Relaxed structures: Pm-3m Cu3Au(100) on F-43m ZnS(100)

2 cells of Cu3Au(100) on 2 of ZnS(100), with [01-1] along [001]; the film is strained by +1.9% and +1.9% in the plane and −2.6% along its normal. The learned potential PET-MAD placed the film on the substrate, for up to three pairs of terminations. DFT then relaxed up to 6 Å on each side of the interface, with the rest of the substrate held and the rest of the film rigid, and the same atoms of each slab alone.

The interface (8 Au, 24 Cu, 14 S and 14 Zn atoms), relaxed in r2SCAN+rVV10:
60
Lattice="3.7975 3.7975 0 -3.7975 3.7975 0 0 0 46.08" pbc="T T F"
S -0.004 1.899 6.768
Zn -0.004 0.452 8.377
Zn -0.002 3.349 8.376
S -1.901 3.801 9.639
S 1.893 3.801 9.641
Zn -1.876 5.699 10.993
Zn 1.87 5.699 10.995
S -0.003 1.899 12.321
S -0.003 5.697 12.35
Zn 0 0 13.676
Zn 0 3.797 13.676
S -1.899 3.798 15.019
S 1.899 3.797 15.019
Zn -1.899 1.899 16.361
Zn 1.899 1.899 16.361
S 0 1.899 17.704
S 0 5.696 17.704
Zn 0 0 19.047
Zn 0 3.797 19.047
S -1.899 3.789 20.358
S 1.899 3.819 20.409
Zn -1.899 5.659 21.687
Zn -1.898 1.952 21.755
S 0.038 1.938 23.063
S -0.037 5.735 23.063
Zn 0.412 3.871 24.398
Zn 3.384 3.871 24.398
S -1.898 3.349 25.514
Cu 1.899 4.882 26.328
Cu 0.033 3.261 26.733
Cu -1.898 5.307 26.714
Cu -0.031 7.059 26.733
Au -0.06 1.392 28.492
Cu 1.899 3.272 28.475
Au 0.061 5.19 28.492
Cu -1.898 3.321 28.57
Cu 0.011 3.295 30.31
Cu -1.898 5.199 30.303
Cu 1.9 5.181 30.333
Cu -0.01 7.092 30.311
Au 0.001 1.398 32.131
Cu -1.898 3.297 32.131
Cu 1.899 3.297 32.131
Au 0.001 5.196 32.131
Cu 0.001 3.297 33.946
Cu -1.898 5.196 33.946
Cu 1.899 5.196 33.946
Cu 0.001 7.094 33.946
Au 0 1.398 35.737
Cu -1.9 3.297 35.749
Cu 1.897 3.297 35.749
Au 0 5.195 35.737
Cu -0.007 3.296 37.554
Cu -1.9 5.199 37.555
Cu 1.898 5.199 37.555
Cu -0.007 7.093 37.554
Cu -1.903 3.298 39.221
Cu 1.895 3.297 39.221
Au -0.002 1.397 39.362
Au -0.002 5.194 39.362

The strained slab of Pm-3m Cu3Au(100) alone (8 Au and 24 Cu atoms), relaxed in r2SCAN+rVV10:
32
Lattice="3.7975 3.7975 0 -3.7975 3.7975 0 0 0 25.6" pbc="T T F"
Cu -0.002 3.308 6.5
Cu -1.9 5.206 6.501
Cu 1.898 5.205 6.501
Cu -0.002 7.105 6.5
Cu -1.9 3.309 8.237
Cu 1.897 3.309 8.237
Au -0.001 1.41 8.254
Au -0.001 5.208 8.254
Cu -0.001 3.309 10.067
Cu -1.898 5.209 10.067
Cu 1.9 5.209 10.067
Cu -0.001 7.107 10.067
Au 0.002 1.411 11.869
Cu -1.897 3.31 11.869
Cu 1.901 3.31 11.869
Au 0.002 5.209 11.869
Cu 0.002 3.31 13.684
Cu -1.897 5.209 13.684
Cu 1.901 5.209 13.684
Cu 0.002 7.108 13.684
Au 0.001 1.411 15.475
Cu -1.899 3.31 15.487
Cu 1.898 3.31 15.487
Au 0.001 5.209 15.475
Cu -0.006 3.309 17.292
Cu -1.898 5.213 17.292
Cu 1.899 5.213 17.292
Cu -0.006 7.107 17.292
Cu -1.901 3.311 18.959
Cu 1.896 3.311 18.959
Au -0.001 1.41 19.1
Au -0.001 5.207 19.1

The interface (8 Au, 24 Cu, 14 S and 14 Zn atoms), relaxed in r2SCAN+rVV10:
60
Lattice="3.7975 3.7975 0 -3.7975 3.7975 0 0 0 44.8" pbc="T T F"
Zn 1.893 1.901 6.715
S -0.215 1.901 6.916
S 0.205 5.699 6.912
Zn -0.002 0.001 8.302
Zn -0.002 3.801 8.302
S -1.901 3.815 9.654
S 1.896 3.783 9.652
Zn -1.898 1.899 10.992
Zn 1.899 1.901 11.014
S 0 1.899 12.336
S 0 5.696 12.336
Zn 0 0 13.679
Zn 0 3.797 13.679
S -1.899 3.798 15.021
S 1.899 3.797 15.021
Zn -1.899 1.899 16.364
Zn 1.899 1.899 16.364
S 0 1.899 17.706
S 0 5.696 17.706
Zn 0.003 3.798 19.04
Zn -3.795 3.797 19.055
S -1.884 3.796 20.385
S 1.89 3.796 20.385
Zn -1.894 1.898 21.733
Zn -1.894 5.695 21.733
S 0.005 1.728 23.067
S 0.005 5.865 23.067
Zn 0.009 3.797 23.993
Cu 0.011 1.796 25.41
Cu 0.012 5.798 25.411
Cu -1.958 3.798 25.538
Cu 1.979 3.8 25.537
Cu 0.011 3.799 27.144
Au -1.887 1.901 27.261
Cu -3.787 3.798 27.302
Au -1.888 5.698 27.26
Cu 0.012 1.916 29.054
Cu -1.87 3.8 29.072
Cu 1.892 3.799 29.072
Cu 0.011 5.682 29.054
Au -1.887 1.901 30.873
Cu -3.786 3.8 30.873
Cu 0.011 3.8 30.873
Au -1.887 5.699 30.873
Cu 0.011 1.901 32.688
Cu -1.887 3.8 32.688
Cu 1.91 3.8 32.688
Cu 0.011 5.699 32.688
Au -1.888 1.901 34.479
Cu -3.789 3.8 34.491
Cu 0.009 3.8 34.491
Au -1.888 5.698 34.479
Cu 0.01 1.905 36.297
Cu -1.895 3.799 36.297
Cu 1.902 3.799 36.297
Cu 0.01 5.702 36.297
Cu -3.791 3.801 37.963
Cu 0.007 3.801 37.963
Au -1.89 1.9 38.105
Au -1.89 5.697 38.105

The interface (8 Au, 24 Cu, 14 S and 14 Zn atoms), relaxed in r2SCAN+rVV10:
60
Lattice="3.7975 3.7975 0 -3.7975 3.7975 0 0 0 44.8" pbc="T T F"
Zn 1.893 1.901 6.689
S -0.215 1.901 6.889
S 0.205 5.699 6.885
Zn -0.002 0.001 8.276
Zn -0.002 3.801 8.276
S -1.901 3.815 9.628
S 1.896 3.783 9.626
Zn -1.898 1.899 10.966
Zn 1.899 1.901 10.988
S 0 1.899 12.31
S 0 5.696 12.31
Zn 0 0 13.652
Zn 0 3.797 13.652
S -1.899 3.798 14.995
S 1.899 3.797 14.995
Zn -1.899 1.899 16.338
Zn 1.899 1.899 16.338
S 0 1.899 17.68
S 0 5.696 17.68
Zn -3.796 3.797 19.029
Zn 0.002 3.797 19.011
S -1.884 3.795 20.351
S 1.888 3.794 20.352
Zn -1.896 5.693 21.7
Zn 1.9 5.693 21.7
S 0.002 1.701 23.029
S 0.002 5.882 23.031
Zn 0.002 3.791 23.817
Cu 0.003 1.852 25.494
Cu 0.002 5.722 25.5
Au -1.919 3.786 25.579
Au 1.925 3.787 25.579
Cu 0.003 3.785 27.321
Cu -1.898 5.685 27.346
Cu 1.902 5.685 27.346
Cu 0.003 7.585 27.362
Cu 0.003 1.889 29.136
Cu 0.003 5.683 29.134
Au -1.891 3.786 29.172
Au 1.896 3.786 29.172
Cu 0.003 3.786 30.973
Cu -1.896 5.684 30.973
Cu 1.901 5.684 30.973
Cu 0.003 7.583 30.973
Cu 0.003 1.887 32.788
Au -1.896 3.786 32.788
Au 1.901 3.785 32.788
Cu 0.003 5.684 32.788
Cu 0.002 3.786 34.591
Cu -1.897 5.684 34.591
Cu 1.9 5.684 34.591
Cu 0.002 7.583 34.591
Cu 0.002 1.887 36.412
Au -1.897 3.785 36.407
Au 1.9 3.785 36.407
Cu 0.002 5.685 36.412
Cu 0 3.784 38.156
Cu -1.898 5.682 38.157
Cu 1.899 5.682 38.157
Cu 0 7.582 38.156

The strained slab of Pm-3m Cu3Au(100) alone (8 Au and 24 Cu atoms), relaxed in r2SCAN+rVV10:
32
Lattice="3.7975 3.7975 0 -3.7975 3.7975 0 0 0 25.6" pbc="T T F"
Au -1.894 3.783 6.485
Au 1.903 3.783 6.485
Cu 0.004 1.884 6.604
Cu 0.004 5.682 6.604
Cu 0.005 3.783 8.283
Cu -1.895 5.682 8.283
Cu 1.903 5.682 8.283
Cu 0.005 7.581 8.283
Cu 0.005 1.885 10.084
Au -1.894 3.784 10.104
Au 1.904 3.784 10.104
Cu 0.005 5.682 10.084
Cu 0.005 3.784 11.916
Cu -1.893 5.683 11.916
Cu 1.904 5.683 11.916
Cu 0.005 7.581 11.916
Cu 0.005 1.885 13.731
Au -1.893 3.784 13.731
Au 1.904 3.784 13.731
Cu 0.005 5.683 13.731
Cu 0.005 3.784 15.534
Cu -1.895 5.682 15.534
Cu 1.903 5.682 15.534
Cu 0.005 7.581 15.534
Au -1.895 3.783 17.35
Au 1.903 3.783 17.35
Cu 0.005 1.885 17.355
Cu 0.005 5.683 17.355
Cu 0.002 3.782 19.099
Cu -1.896 5.68 19.099
Cu 1.902 5.68 19.099
Cu 0.003 7.58 19.099
